Relaxed point defects in CuAgSe2 (P21/c)

Each is one defect in a periodic cell, named by the atoms that it adds and removes. Nearby atoms may have rearranged, and its site needn't be the most stable one. Unless it was free, the lattice is the bulk crystal's, which may come from another functional.

One Ag vacancy (Ag15Cu16Se32), relaxed in r2SCAN:
63
Lattice="-11.6727 0 -0.1117 -5.8218 7.3159 7.5772 5.8218 7.3159 -7.5772" pbc="T T T"
Se -4.929 7.827 -6.981
Cu -2.489 6.468 -6.592
Cu 3.097 6.524 -6.586
Ag -5.586 6.272 -4.951
Ag 0.32 6.491 -4.918
Se -8.075 7.92 -4.757
Se -2.297 7.945 -4.687
Se -0.971 4.281 -4.351
Se 0.941 10.401 -3.22
Se -4.958 10.649 -3.168
Se 0.879 3.258 -3.08
Se -9.411 6.743 -3.024
Se -3.631 6.756 -2.963
Ag -6.041 8.287 -2.951
Cu -8.479 4.51 -2.87
Cu -2.645 11.794 -2.852
Cu -2.943 4.423 -2.848
Cu -8.579 11.843 -2.82
Ag -0.35 8.175 -2.676
Ag -5.504 4.735 -1.432
Ag 0.353 12.034 -1.259
Cu -9.201 8.202 -1.104
Cu -3.044 8.129 -1.014
Se -8.123 3.095 -0.934
Se -2.276 3.116 -0.888
Se -8.145 10.39 -0.94
Se -2.253 10.415 -0.883
Se -6.768 6.874 -0.778
Ag -5.696 11.761 -0.791
Ag 0.155 4.328 -0.691
Se -0.916 6.758 -0.51
Se -4.929 0.572 0.492
Se -4.937 7.844 0.537
Ag -6.031 2.959 0.73
Se -10.764 7.784 0.667
Ag -11.839 10.175 0.722
Se -9.386 4.268 0.797
Se -9.385 11.606 0.817
Se -3.587 4.238 0.86
Cu -8.538 6.54 0.86
Se -3.571 11.581 0.858
Cu -2.752 6.482 1.066
Ag -6.224 9.927 1.31
Ag -11.998 2.597 1.398
Ag -5.518 6.341 2.634
Cu -9.101 2.839 2.724
Cu -8.984 10.132 2.69
Cu -2.915 2.932 2.827
Se -8.057 7.901 2.826
Cu -3.235 10.181 2.813
Se -2.362 7.922 2.935
Se -6.723 4.098 3.077
Se -12.592 4.453 3.137
Se -12.577 11.333 3.063
Ag -11.69 7.354 3.784
Se -10.767 10.232 4.337
Se -9.309 6.75 4.623
Se -15.296 6.777 4.616
Ag -6.082 8.237 4.733
Cu -8.922 8.177 6.504
Cu -14.76 8.128 6.577
Se -12.572 6.865 6.774
Se -6.728 6.873 6.955
